Relaxed structures from a DFT study of Cl at the coincidence interface of Rh(111) with Si-terminated 3C-SiC(111)

They can include metastable forms and reference structures, such as a clean host or a free molecule. Learned potentials proposed many of the starting structures, and made any amorphous part.

A periodic cell (ClRh108), relaxed in r2SCAN:
109
Lattice="11.4019 0 0 0 11.4019 0 0 0 11.4019" pbc="T T T"
Cl 1.898 1.901 1.9
Rh 4.047 1.901 1.901
Rh 7.599 1.901 1.9
Rh 11.152 1.902 1.899
Rh 5.734 3.841 1.9
Rh 9.465 3.842 1.9
Rh 1.898 4.05 1.9
Rh 3.838 5.736 1.9
Rh 7.599 5.709 1.9
Rh 11.36 5.737 1.9
Rh 1.898 7.602 1.9
Rh 5.706 7.602 1.9
Rh 9.493 7.603 1.9
Rh 3.839 9.468 1.9
Rh 7.599 9.496 1.9
Rh 11.36 9.468 1.9
Rh 1.898 11.155 1.9
Rh 5.733 11.363 1.9
Rh 9.465 11.363 1.9
Rh 5.734 1.901 3.839
Rh 9.466 1.902 3.84
Rh 3.828 3.831 3.829
Rh 7.599 3.812 3.811
Rh 11.37 3.831 3.83
Rh 1.898 5.736 3.84
Rh 5.71 5.712 3.807
Rh 9.489 5.713 3.808
Rh 3.809 7.602 3.811
Rh 7.6 7.602 3.801
Rh 11.39 7.603 3.81
Rh 1.898 9.468 3.84
Rh 5.71 9.492 3.808
Rh 9.489 9.492 3.808
Rh 3.828 11.374 3.83
Rh 7.6 11.393 3.811
Rh 11.37 11.373 3.829
Rh 1.899 1.901 4.048
Rh 3.837 1.902 5.735
Rh 7.599 1.901 5.707
Rh 11.36 1.901 5.734
Rh 1.898 3.841 5.735
Rh 5.71 3.808 5.711
Rh 9.49 3.809 5.712
Rh 3.805 5.712 5.711
Rh 7.599 5.706 5.705
Rh 11.392 5.713 5.712
Rh 1.898 7.602 5.707
Rh 5.704 7.601 5.705
Rh 9.495 7.603 5.705
Rh 3.805 9.492 5.712
Rh 7.599 9.498 5.705
Rh 11.393 9.492 5.711
Rh 1.899 11.364 5.735
Rh 5.709 11.397 5.711
Rh 9.489 11.396 5.711
Rh 1.898 1.901 7.601
Rh 5.705 1.902 7.601
Rh 9.493 1.901 7.601
Rh 3.808 3.812 7.601
Rh 7.599 3.804 7.601
Rh 11.39 3.811 7.601
Rh 1.899 5.708 7.601
Rh 5.703 5.706 7.601
Rh 9.496 5.707 7.601
Rh 3.8 7.601 7.601
Rh 7.599 7.602 7.601
Rh 11.399 7.604 7.601
Rh 1.898 9.496 7.601
Rh 5.703 9.498 7.6
Rh 9.496 9.499 7.601
Rh 3.809 11.393 7.601
Rh 7.599 11.401 7.601
Rh 11.39 11.393 7.601
Rh 3.839 1.901 9.467
Rh 7.599 1.901 9.495
Rh 11.361 1.901 9.466
Rh 1.898 3.841 9.467
Rh 5.71 3.809 9.491
Rh 9.49 3.808 9.491
Rh 3.806 5.713 9.491
Rh 7.6 5.707 9.497
Rh 11.393 5.713 9.49
Rh 1.898 7.603 9.494
Rh 5.703 7.602 9.497
Rh 9.495 7.603 9.497
Rh 3.806 9.491 9.49
Rh 7.599 9.498 9.497
Rh 11.393 9.492 9.491
Rh 1.898 11.363 9.466
Rh 5.709 11.395 9.49
Rh 9.489 11.397 9.491
Rh 1.898 1.902 11.154
Rh 5.732 1.901 11.362
Rh 9.464 1.902 11.363
Rh 3.828 3.831 11.372
Rh 7.599 3.812 11.391
Rh 11.37 3.831 11.372
Rh 1.898 5.736 11.362
Rh 5.709 5.713 11.394
Rh 9.489 5.713 11.394
Rh 3.808 7.602 11.392
Rh 7.599 7.603 11.401
Rh 11.389 7.603 11.391
Rh 1.898 9.469 11.362
Rh 5.709 9.492 11.394
Rh 9.489 9.493 11.395
Rh 3.829 11.374 11.372
Rh 7.599 11.392 11.391
Rh 11.37 11.374 11.373

A periodic cell (ClRh107), relaxed in r2SCAN:
108
Lattice="11.4019 0 0 0 11.4019 0 0 0 11.4019" pbc="T T T"
Rh 3.816 0.007 0.001
Rh 1.901 1.902 0.005
Rh 0.008 3.806 0.007
Rh 3.795 3.804 0.007
Rh 7.595 3.783 0.002
Rh 1.91 5.689 0.008
Rh 5.697 5.699 0.005
Rh 9.499 5.699 0.005
Rh 0.003 7.596 0.006
Rh 3.794 7.594 0.006
Rh 1.9 9.502 0.005
Cl 7.856 11.088 0.269
Rh 1.9 0.002 1.904
Rh 5.661 0.019 1.933
Rh 9.542 0.03 1.948
Rh 0.009 1.909 1.911
Rh 3.798 1.902 1.909
Rh 7.584 1.941 1.931
Rh 1.898 3.8 1.911
Rh 5.697 3.801 1.908
Rh 9.503 3.803 1.909
Rh 0 5.702 1.907
Rh 3.799 5.7 1.911
Rh 7.599 5.699 1.905
Rh 1.898 7.601 1.905
Rh 5.688 7.588 1.913
Rh 9.511 7.584 1.917
Rh 0.013 9.493 1.914
Rh 3.797 9.498 1.91
Rh 7.572 9.449 1.96
Rh 0 0.001 3.808
Rh 7.59 0.011 3.807
Rh 1.9 1.901 3.81
Rh 5.692 1.908 3.817
Rh 9.505 1.91 3.817
Rh 0.001 3.804 3.809
Rh 3.797 3.805 3.807
Rh 7.6 3.807 3.816
Rh 1.898 5.7 3.808
Rh 5.697 5.7 3.81
Rh 9.5 5.702 3.808
Rh 0.003 7.597 3.811
Rh 3.793 7.598 3.809
Rh 7.599 7.596 3.811
Rh 1.897 9.503 3.806
Rh 5.689 9.495 3.819
Rh 9.508 9.494 3.821
Rh 3.793 11.401 3.816
Rh 5.697 0 5.709
Rh 9.499 0.002 5.708
Rh 0.001 1.902 5.708
Rh 3.796 1.906 5.708
Rh 7.599 1.902 5.71
Rh 1.899 3.802 5.707
Rh 5.694 3.803 5.709
Rh 9.505 3.8 5.706
Rh -0.001 5.7 5.706
Rh 3.797 5.701 5.707
Rh 7.601 5.689 5.719
Rh 1.899 7.6 5.707
Rh 5.698 7.597 5.708
Rh 9.499 7.601 5.705
Rh 3.799 9.496 5.707
Rh 7.599 9.502 5.708
Rh 11.4 9.503 5.705
Rh 1.908 11.399 5.716
Rh 7.595 0.006 7.624
Rh 1.9 1.906 7.604
Rh 5.698 1.901 7.607
Rh 9.502 1.902 7.606
Rh 3.8 3.8 7.608
Rh 7.601 3.804 7.604
Rh 11.4 3.804 7.604
Rh 1.899 5.701 7.605
Rh 5.694 5.699 7.604
Rh 9.505 5.7 7.607
Rh 0.001 7.598 7.6
Rh 3.797 7.602 7.605
Rh 7.6 7.593 7.602
Rh 1.898 9.496 7.607
Rh 5.698 9.499 7.606
Rh 9.504 9.499 7.604
Rh 0.007 11.401 7.601
Rh 3.795 11.4 7.603
Rh 1.901 0.001 9.506
Rh 5.683 0.01 9.491
Rh 9.526 0.018 9.47
Rh 0.008 1.907 9.5
Rh 3.798 1.902 9.506
Rh 7.592 1.913 9.496
Rh 1.899 3.803 9.502
Rh 5.697 3.8 9.506
Rh 9.502 3.8 9.506
Rh 0.002 5.701 9.505
Rh 3.796 5.699 9.502
Rh 7.598 5.698 9.506
Rh 1.899 7.598 9.506
Rh 5.692 7.59 9.5
Rh 9.507 7.588 9.497
Rh 0.011 9.495 9.497
Rh 3.798 9.499 9.506
Rh 7.584 9.476 9.467
Rh 11.4 0.01 11.399
Rh 5.688 1.913 11.4
Rh 9.525 1.941 11.393
Rh 7.591 7.598 11.398
Rh 5.66 9.477 11.392
Rh 9.551 9.45 11.38

A periodic cell (C36ClRh83Si36), relaxed in r2SCAN with the first 30 atoms held:
156
Lattice="8.0618 4.6545 0 -8.0618 4.6545 0 0 0 25.4217" pbc="T T T"
Si -5.378 3.107 21.382
Si -0.003 3.106 21.382
Si 5.372 3.107 21.382
Si -2.696 4.651 21.382
Si 2.679 4.651 21.382
Si 8.053 4.651 21.382
Si -5.375 6.2 21.382
Si 0 6.201 21.382
Si 5.374 6.201 21.382
C -4.483 4.653 21.872
C 0.892 4.653 21.872
C 6.267 4.653 21.872
C 0.892 1.55 22.005
C -1.796 3.102 22.023
C 3.579 3.101 22.023
C -1.795 6.204 22.005
C 3.579 6.204 22.005
C 0.892 7.756 22.023
Rh -3.145 2.312 23.864
Rh -0.437 2.327 23.864
Rh 2.23 2.311 23.864
Rh -7.18 4.664 23.864
Rh -4.483 4.653 23.932
Rh -1.805 4.665 23.864
Rh 0.892 4.653 23.932
Rh 3.57 4.665 23.864
Rh 6.267 4.653 23.932
Rh -3.124 6.982 23.864
Rh -0.458 6.966 23.864
Rh 2.251 6.982 23.864
Rh 0.897 1.546 0.589
Rh 2.256 3.868 0.649
Rh -4.482 6.212 0.65
Rh -1.789 6.2 0.591
Rh 3.585 6.2 0.591
Rh -1.794 1.557 0.652
Rh -5.831 3.861 0.651
Rh -3.119 3.869 0.65
Rh -0.455 3.861 0.652
Rh 4.919 3.861 0.651
Rh 0.893 6.212 0.651
Rh -0.431 8.524 0.651
Rh -0.441 0.765 2.815
Rh -4.472 3.088 2.811
Rh -1.785 3.091 2.84
Rh 0.903 3.09 2.813
Rh 3.591 3.089 2.839
Rh -5.817 5.419 2.812
Rh -3.126 5.418 2.814
Rh -0.443 5.42 2.813
Rh 2.247 5.418 2.812
Rh 4.933 5.418 2.812
Rh -1.783 7.744 2.811
Rh 0.904 7.744 2.841
Rh -3.123 2.31 5.008
Rh -0.435 2.306 5.012
Rh 2.25 2.313 5.01
Rh -7.155 4.639 5.008
Rh -4.466 4.637 5.005
Rh -1.774 4.637 5.017
Rh 0.909 4.637 5.011
Rh 3.595 4.638 5.005
Rh 6.279 4.634 5.019
Rh -3.124 6.961 5.008
Rh -0.437 6.966 5.01
Rh 2.251 6.963 5.017
Rh -1.761 1.53 7.194
Rh 0.911 1.534 7.21
Rh -5.809 3.849 7.174
Rh -3.124 3.849 7.188
Rh 2.25 3.845 7.202
Rh -0.431 3.867 7.194
Rh 4.948 3.867 7.186
Rh -4.452 6.187 7.187
Rh -1.77 6.188 7.218
Rh 0.917 6.173 7.197
Rh 3.602 6.17 7.21
Rh -0.43 8.508 7.202
Rh -4.465 3.065 9.349
Rh -5.792 5.394 9.311
Rh -0.422 0.755 9.405
Rh -1.769 3.083 9.354
Rh 0.917 3.087 9.41
Rh 3.602 3.091 9.354
Rh -3.12 5.401 9.371
Rh -0.419 5.404 9.398
Rh 2.247 5.378 9.404
Rh 4.972 5.398 9.379
Rh 0.922 7.73 9.365
Rh -1.771 7.751 9.385
Rh -4.389 4.51 11.545
Rh -3.094 2.266 11.58
Rh -0.456 2.339 11.572
Rh -7.171 4.617 11.589
Rh -1.781 4.613 11.589
Rh 3.583 4.673 11.569
Rh -3.098 6.982 11.571
Rh -0.422 6.955 11.582
Rh 2.275 6.958 11.584
Rh 6.295 4.611 11.664
Rh 0.902 4.668 11.654
Cl 2.492 1.838 11.969
Si -2.731 1.614 13.81
Si -0.073 3.094 13.793
Si -8.033 4.664 13.794
Si -2.655 4.679 13.802
Si 2.722 4.702 13.789
Si -0.047 6.273 13.803
Si -2.722 7.731 13.79
Si 2.639 7.736 13.804
Si 2.653 1.593 14.107
C 0.876 4.675 14.347
C -4.492 4.664 14.427
C 6.251 4.674 14.367
C 0.861 1.579 14.52
C -1.82 3.123 14.514
C 3.566 3.136 14.517
C -1.81 6.225 14.506
C 3.568 6.232 14.512
C 0.877 7.776 14.509
Si 0.882 4.667 16.315
Si 6.257 4.665 16.322
Si 0.863 1.566 16.394
Si -1.809 3.117 16.376
Si 3.577 3.13 16.392
Si -4.485 4.653 16.364
Si -1.805 6.219 16.37
Si 3.568 6.221 16.374
Si 0.88 7.77 16.372
C -0.923 1.553 16.98
C -3.599 3.117 16.991
C 1.771 3.126 16.974
C -6.278 4.667 16.983
C -0.897 4.667 16.969
C 4.48 4.673 16.979
C -3.599 6.212 16.983
C 1.772 6.207 16.97
C -0.916 7.779 16.973
Si -0.912 1.55 18.871
Si -3.596 3.113 18.875
Si 1.777 3.118 18.868
Si -6.275 4.661 18.872
Si -0.896 4.662 18.863
Si 4.479 4.663 18.87
Si -3.595 6.208 18.872
Si 1.777 6.204 18.864
Si -0.91 7.771 18.865
C 0.003 0.004 19.48
C -2.703 1.569 19.484
C 2.671 1.57 19.479
C -0.018 3.097 19.477
C 5.359 3.099 19.48
C -2.681 4.659 19.479
C 2.692 4.66 19.477
C -0.015 6.224 19.477
C 2.669 7.75 19.479

A periodic cell (C36ClRh83Si36), relaxed in r2SCAN with the first 30 atoms held:
156
Lattice="8.0618 4.6545 0 -8.0618 4.6545 0 0 0 25.4217" pbc="T T T"
Si -5.378 3.107 21.382
Si -0.003 3.106 21.382
Si 5.372 3.107 21.382
Si -2.696 4.651 21.382
Si 2.679 4.651 21.382
Si 8.053 4.651 21.382
Si -5.375 6.2 21.382
Si 0 6.201 21.382
Si 5.374 6.201 21.382
C -4.483 4.653 21.872
C 0.892 4.653 21.872
C 6.267 4.653 21.872
C 0.892 1.55 22.005
C -1.796 3.102 22.023
C 3.579 3.101 22.023
C -1.795 6.204 22.005
C 3.579 6.204 22.005
C 0.892 7.756 22.023
Rh -3.145 2.312 23.864
Rh -0.437 2.327 23.864
Rh 2.23 2.311 23.864
Rh -7.18 4.664 23.864
Rh -4.483 4.653 23.932
Rh -1.805 4.665 23.864
Rh 0.892 4.653 23.932
Rh 3.57 4.665 23.864
Rh 6.267 4.653 23.932
Rh -3.124 6.982 23.864
Rh -0.458 6.966 23.864
Rh 2.251 6.982 23.864
Rh 0.891 1.552 0.591
Rh -0.462 3.869 0.648
Rh -1.797 6.207 0.592
Rh 0.887 6.218 0.649
Rh 3.579 6.207 0.592
Rh -1.801 1.565 0.652
Rh -5.836 3.869 0.653
Rh -3.125 3.876 0.653
Rh 2.25 3.876 0.65
Rh 4.912 3.869 0.651
Rh -4.489 6.219 0.651
Rh -0.438 8.53 0.651
Rh -0.453 0.777 2.813
Rh -4.484 3.105 2.814
Rh -1.797 3.105 2.843
Rh 0.888 3.104 2.81
Rh 3.575 3.106 2.839
Rh -5.831 5.432 2.814
Rh -3.14 5.434 2.815
Rh -0.455 5.434 2.812
Rh 2.234 5.434 2.812
Rh 4.921 5.434 2.813
Rh -1.797 7.758 2.813
Rh 0.889 7.758 2.842
Rh -3.147 2.33 5.018
Rh -0.456 2.328 5.009
Rh 2.234 2.331 5.008
Rh -7.17 4.662 5.019
Rh -4.486 4.658 5.014
Rh -1.799 4.662 5.008
Rh 0.891 4.658 5.007
Rh 3.582 4.657 5.01
Rh 6.264 4.656 5.014
Rh -3.144 6.985 5.01
Rh -0.457 6.99 5.014
Rh 2.233 6.984 5.008
Rh -1.784 1.548 7.199
Rh 0.89 1.54 7.204
Rh -5.831 3.885 7.203
Rh -3.142 3.878 7.201
Rh -0.457 3.883 7.173
Rh 2.229 3.878 7.186
Rh 4.921 3.892 7.204
Rh -4.48 6.212 7.197
Rh -1.801 6.214 7.219
Rh 0.905 6.211 7.185
Rh 3.591 6.215 7.199
Rh -0.46 8.527 7.211
Rh 0.903 3.07 9.333
Rh -0.469 5.439 9.304
Rh -0.468 0.76 9.404
Rh -4.484 3.125 9.384
Rh -1.794 3.09 9.368
Rh 3.563 3.124 9.382
Rh -5.824 5.425 9.395
Rh -3.176 5.439 9.377
Rh 2.278 5.444 9.358
Rh 4.937 5.437 9.406
Rh -1.812 7.777 9.412
Rh 0.895 7.752 9.387
Cl 0.374 4.718 11.407
Rh -3.156 2.311 11.585
Rh 2.279 2.287 11.576
Rh -0.409 2.39 11.617
Rh 3.544 4.65 11.573
Rh -7.223 4.67 11.589
Rh -1.936 4.657 11.599
Rh -3.152 7.019 11.589
Rh 2.274 7.036 11.573
Rh -4.506 4.659 11.657
Rh 6.263 4.673 11.73
Rh -0.414 6.976 11.662
Si -2.724 1.597 13.807
Si 2.66 1.595 13.811
Si -8.008 4.65 13.815
Si -2.641 4.653 13.831
Si 2.734 4.651 13.801
Si -2.72 7.708 13.81
Si 2.662 7.71 13.813
Si -0.027 3.031 13.873
Si -0.029 6.278 13.889
C -4.481 4.653 14.37
C 0.886 4.654 14.368
C 6.267 4.653 14.354
C 0.901 1.536 14.529
C -1.8 3.096 14.521
C 3.579 3.102 14.511
C -1.802 6.209 14.527
C 3.579 6.201 14.51
C 0.905 7.771 14.536
Si -4.482 4.653 16.33
Si 0.894 4.653 16.318
Si 6.267 4.653 16.323
Si 0.897 1.546 16.389
Si -1.798 3.1 16.384
Si 3.578 3.101 16.374
Si -1.798 6.205 16.388
Si 3.579 6.204 16.373
Si 0.899 7.761 16.394
C -0.904 1.538 16.977
C -3.594 3.11 16.978
C 1.783 3.111 16.979
C -6.257 4.654 16.99
C -0.888 4.653 16.979
C 4.488 4.653 16.972
C -3.595 6.195 16.98
C 1.784 6.193 16.98
C -0.904 7.768 16.977
Si -0.903 1.542 18.868
Si -3.592 3.108 18.868
Si 1.784 3.109 18.867
Si -6.263 4.654 18.875
Si -0.891 4.653 18.867
Si 4.484 4.653 18.865
Si -3.592 6.197 18.869
Si 1.785 6.196 18.867
Si -0.904 7.764 18.869
C -2.697 1.562 19.479
C 2.677 1.564 19.483
C -0.011 3.089 19.479
C -8.051 4.652 19.481
C -2.677 4.652 19.48
C 2.699 4.652 19.479
C -0.01 6.217 19.479
C -2.699 7.744 19.479
C 2.676 7.743 19.482

A periodic cell (C36ClRh83Si36), relaxed in r2SCAN with the first 30 atoms held:
156
Lattice="8.0618 4.6545 0 -8.0618 4.6545 0 0 0 25.4217" pbc="T T T"
Si -5.378 3.107 21.382
Si -0.003 3.106 21.382
Si 5.372 3.107 21.382
Si -2.696 4.651 21.382
Si 2.679 4.651 21.382
Si 8.053 4.651 21.382
Si -5.375 6.2 21.382
Si 0 6.201 21.382
Si 5.374 6.201 21.382
C -4.483 4.653 21.872
C 0.892 4.653 21.872
C 6.267 4.653 21.872
C 0.892 1.55 22.005
C -1.796 3.102 22.023
C 3.579 3.101 22.023
C -1.795 6.204 22.005
C 3.579 6.204 22.005
C 0.892 7.756 22.023
Rh -3.145 2.312 23.864
Rh -0.437 2.327 23.864
Rh 2.23 2.311 23.864
Rh -7.18 4.664 23.864
Rh -4.483 4.653 23.932
Rh -1.805 4.665 23.864
Rh 0.892 4.653 23.932
Rh 3.57 4.665 23.864
Rh 6.267 4.653 23.932
Rh -3.124 6.982 23.864
Rh -0.458 6.966 23.864
Rh 2.251 6.982 23.864
Rh 0.889 1.553 0.594
Rh -1.797 6.208 0.593
Rh 3.577 6.207 0.594
Rh -1.803 1.567 0.655
Rh -5.838 3.871 0.653
Rh -3.125 3.876 0.655
Rh -0.464 3.87 0.655
Rh 2.247 3.878 0.655
Rh 4.911 3.869 0.654
Rh -4.489 6.22 0.652
Rh 0.887 6.22 0.654
Rh -0.441 8.531 0.655
Rh -0.453 0.781 2.814
Rh -4.485 3.107 2.814
Rh 0.889 3.105 2.816
Rh 3.573 3.106 2.844
Rh -5.832 5.435 2.821
Rh -3.143 5.434 2.814
Rh -0.457 5.434 2.818
Rh 2.234 5.439 2.827
Rh 4.917 5.434 2.818
Rh -1.802 7.757 2.826
Rh 0.887 7.761 2.842
Rh -1.794 3.104 2.858
Rh -3.149 2.334 5.017
Rh -0.457 2.331 5.023
Rh 2.227 2.332 5.021
Rh -7.172 4.664 5.02
Rh -4.491 4.662 5.017
Rh -1.8 4.665 5.017
Rh 0.885 4.653 5.021
Rh 3.578 4.658 5.023
Rh 6.266 4.665 5.019
Rh -3.139 6.99 5.011
Rh -0.455 6.989 5.023
Rh 2.229 6.979 5.009
Rh -1.796 1.564 7.208
Rh 0.894 1.553 7.248
Rh -5.844 3.898 7.188
Rh -3.164 3.887 7.191
Rh -0.464 3.891 7.214
Rh 2.215 3.862 7.215
Rh 4.921 3.891 7.206
Rh -4.494 6.215 7.194
Rh -1.791 6.222 7.208
Rh 0.901 6.202 7.202
Rh 3.571 6.199 7.209
Rh -0.451 8.551 7.211
Rh -0.487 0.781 9.4
Rh -4.517 3.076 9.369
Rh -1.804 3.115 9.373
Rh 0.865 3.13 9.402
Rh 3.583 3.159 9.358
Rh -0.451 5.441 9.411
Rh 2.222 5.419 9.411
Rh 4.924 5.445 9.41
Rh -3.108 5.461 9.37
Rh 0.851 7.729 9.35
Rh -1.799 7.781 9.402
Cl -5.329 5.163 10.09
Rh -3.139 2.345 11.59
Rh -0.457 2.369 11.565
Rh 2.236 2.384 11.608
Rh -7.225 4.666 11.578
Rh -1.831 4.668 11.578
Rh 3.55 4.684 11.588
Rh -3.129 7.037 11.59
Rh -0.461 6.981 11.584
Rh 2.222 7.005 11.59
Rh 0.878 4.673 11.741
Rh 6.257 4.685 11.709
Rh -4.523 4.695 12.188
Si -2.717 1.593 13.797
Si -0.021 3.051 13.796
Si 2.74 4.649 13.806
Si -8.01 4.65 13.8
Si -2.614 4.65 13.84
Si -0.03 6.25 13.799
Si -2.716 7.706 13.81
Si 2.65 7.69 13.848
Si 2.651 1.617 13.862
C -4.474 4.648 14.415
C 6.269 4.65 14.353
C 0.895 4.651 14.354
C 0.886 1.548 14.512
C -1.785 3.092 14.503
C 3.586 3.109 14.521
C -1.788 6.206 14.511
C 3.585 6.195 14.511
C 0.886 7.753 14.509
Si -4.476 4.65 16.332
Si 0.894 4.652 16.318
Si 6.269 4.652 16.319
Si 0.891 1.548 16.375
Si -1.79 3.097 16.37
Si 3.584 3.104 16.381
Si -1.791 6.205 16.375
Si 3.584 6.201 16.375
Si 0.891 7.754 16.374
C -0.904 1.537 16.973
C -3.588 3.109 16.974
C 1.783 3.111 16.972
C -6.259 4.651 16.972
C -0.885 4.651 16.969
C 4.492 4.653 16.977
C -3.589 6.193 16.975
C 1.784 6.193 16.97
C -0.905 7.766 16.973
Si -0.903 1.541 18.865
Si -3.588 3.107 18.866
Si 1.784 3.108 18.864
Si -6.264 4.652 18.864
Si -0.889 4.652 18.863
Si 4.486 4.653 18.867
Si -3.589 6.196 18.866
Si 1.785 6.196 18.863
Si -0.903 7.763 18.865
C -2.696 1.562 19.479
C 2.678 1.562 19.477
C -0.011 3.089 19.477
C -8.05 4.651 19.478
C -2.675 4.651 19.477
C 2.699 4.651 19.477
C -0.009 6.216 19.476
C -2.697 7.744 19.479
C 2.677 7.743 19.477

A periodic cell (C36ClRh83Si36), relaxed in r2SCAN with the first 30 atoms held:
156
Lattice="8.0618 4.6545 0 -8.0618 4.6545 0 0 0 25.4217" pbc="T T T"
Si -5.378 3.107 21.382
Si -0.003 3.106 21.382
Si 5.372 3.107 21.382
Si -2.696 4.651 21.382
Si 2.679 4.651 21.382
Si 8.053 4.651 21.382
Si -5.375 6.2 21.382
Si 0 6.201 21.382
Si 5.374 6.201 21.382
C -4.483 4.653 21.872
C 0.892 4.653 21.872
C 6.267 4.653 21.872
C 0.892 1.55 22.005
C -1.796 3.102 22.023
C 3.579 3.101 22.023
C -1.795 6.204 22.005
C 3.579 6.204 22.005
C 0.892 7.756 22.023
Rh -3.145 2.312 23.864
Rh -0.437 2.327 23.864
Rh 2.23 2.311 23.864
Rh -7.18 4.664 23.864
Rh -4.483 4.653 23.932
Rh -1.805 4.665 23.864
Rh 0.892 4.653 23.932
Rh 3.57 4.665 23.864
Rh 6.267 4.653 23.932
Rh -3.124 6.982 23.864
Rh -0.458 6.966 23.864
Rh 2.251 6.982 23.864
Rh 0.893 1.553 0.594
Rh -1.795 6.206 0.596
Rh 3.58 6.205 0.594
Rh -1.798 1.563 0.656
Rh -5.835 3.868 0.657
Rh -3.124 3.875 0.657
Rh -0.462 3.87 0.657
Rh 2.251 3.876 0.656
Rh 4.915 3.867 0.656
Rh -4.485 6.218 0.656
Rh 0.887 6.218 0.657
Rh -0.436 8.531 0.658
Rh -0.449 0.778 2.826
Rh -4.481 3.1 2.821
Rh 0.893 3.101 2.819
Rh 3.579 3.105 2.848
Rh -5.827 5.431 2.823
Rh -3.136 5.429 2.82
Rh -0.447 5.429 2.832
Rh 2.239 5.433 2.823
Rh 4.923 5.433 2.822
Rh -1.792 7.758 2.82
Rh -1.794 3.102 2.853
Rh 0.895 7.758 2.852
Rh -3.141 2.329 5.027
Rh -0.45 2.329 5.028
Rh 2.233 2.333 5.017
Rh -7.164 4.661 5.028
Rh -4.482 4.654 5.03
Rh -1.796 4.659 5.029
Rh 0.889 4.659 5.023
Rh 3.581 4.659 5.02
Rh 6.268 4.659 5.033
Rh -3.135 6.981 5.003
Rh -0.453 6.989 5.027
Rh 2.236 6.982 5.027
Rh -1.781 1.557 7.225
Rh -5.826 3.883 7.224
Rh -3.144 3.861 7.213
Rh -0.455 3.893 7.22
Rh 2.192 3.903 7.203
Rh 4.946 3.915 7.181
Rh -4.483 6.176 7.167
Rh -1.777 6.206 7.228
Rh 0.9 6.211 7.223
Rh -0.439 8.541 7.214
Rh 0.895 1.566 7.25
Rh 3.571 6.2 7.253
Cl 3.883 2.862 9.11
Rh -0.446 0.76 9.426
Rh -4.481 3.112 9.428
Rh -1.793 3.121 9.388
Rh 0.853 3.118 9.421
Rh -3.119 5.363 9.439
Rh -0.419 5.423 9.426
Rh 2.226 5.438 9.437
Rh 4.954 5.491 9.44
Rh -1.742 7.785 9.434
Rh 0.889 7.76 9.388
Rh -5.847 5.403 9.457
Rh -3.125 2.335 11.603
Rh -0.448 2.346 11.596
Rh 2.279 2.339 11.603
Rh 3.556 4.619 11.593
Rh -7.202 4.651 11.601
Rh -1.798 4.653 11.603
Rh -3.141 7.026 11.648
Rh -0.428 6.959 11.597
Rh 2.246 7.014 11.593
Rh 0.918 4.653 11.723
Rh 6.248 4.666 11.746
Rh -4.487 4.681 11.78
Si -2.719 1.596 13.81
Si 2.648 1.599 13.805
Si -0.033 3.056 13.808
Si -8.014 4.651 13.813
Si -2.635 4.654 13.812
Si 2.734 4.657 13.803
Si -0.034 6.251 13.811
Si -2.72 7.7 13.824
Si 2.653 7.708 13.81
C 6.264 4.65 14.357
C -4.485 4.653 14.351
C 0.889 4.653 14.357
C 0.889 1.55 14.504
C -1.797 3.1 14.508
C 3.572 3.104 14.509
C -1.795 6.202 14.514
C 3.577 6.203 14.501
C 0.89 7.755 14.51
Si -4.484 4.654 16.318
Si 0.891 4.652 16.319
Si 6.265 4.652 16.32
Si 0.89 1.55 16.368
Si -1.796 3.101 16.371
Si 3.575 3.102 16.371
Si -1.796 6.203 16.374
Si 3.577 6.204 16.366
Si 0.891 7.755 16.371
C -0.907 1.538 16.969
C -3.595 3.112 16.967
C 1.779 3.111 16.971
C -6.263 4.653 16.968
C -0.888 4.652 16.972
C 4.485 4.653 16.969
C -3.595 6.194 16.969
C 1.781 6.193 16.97
C -0.907 7.766 16.971
Si -0.905 1.542 18.863
Si -3.593 3.109 18.862
Si 1.782 3.108 18.863
Si -6.266 4.653 18.862
Si -0.891 4.652 18.864
Si 4.483 4.653 18.862
Si -3.593 6.196 18.863
Si 1.783 6.196 18.863
Si -0.905 7.763 18.863
C -2.698 1.563 19.476
C 2.676 1.562 19.477
C -0.013 3.089 19.477
C -8.052 4.652 19.476
C -2.678 4.652 19.476
C 2.697 4.652 19.477
C -0.011 6.217 19.476
C -2.7 7.744 19.476
C 2.675 7.744 19.476
